Relaxed structures: Pm-3m Sr3BiN(110) on P21/m ZrSe3(001)

1 cell of Sr3BiN(110) on 2 of ZrSe3(001), with [001] along [100]; the film is strained by +4.0% and +2.1% in the plane and −1.2% along its normal. The learned potential PET-MAD placed the film on the substrate, for up to three pairs of terminations. DFT then relaxed up to 6 Å on each side of the interface, with the rest of the substrate held and the rest of the film rigid, and the same atoms of each slab alone.

The strained slab of Pm-3m Sr3BiN(110) alone (6 Bi, 6 N and 18 Sr atoms), relaxed in r2SCAN+rVV10:
30
Lattice="0 5.4177 0 -7.522 0 0 0 0 34.56" pbc="T T F"
Sr -6.83 3.434 6.808
Bi -5.33 0.725 8.26
Sr -1.493 0.694 8.284
N -1.158 3.461 8.259
Sr -3.451 3.426 9.729
Sr -7.165 3.423 10.226
Sr -5.059 0.72 11.826
Bi -1.41 0.723 11.838
N -5.09 3.428 11.804
Sr -6.962 3.429 13.627
Sr -3.201 3.429 13.627
Bi -5.082 0.721 15.447
Sr -1.321 0.721 15.447
N -1.321 3.429 15.447
Sr -6.962 3.429 17.266
Sr -3.201 3.429 17.266
Sr -5.082 0.721 19.086
Bi -1.321 0.721 19.086
N -5.082 3.429 19.086
Sr -6.962 3.429 20.905
Sr -3.201 3.429 20.905
Bi -5.082 0.721 22.724
Sr -1.321 0.721 22.724
N -1.321 3.429 22.724
Sr -3.352 3.428 24.334
Sr -7.155 3.43 24.809
Sr -5.247 0.725 26.305
Bi -1.501 0.725 26.277
N -4.9 3.426 26.302
Sr -3.069 3.432 27.745
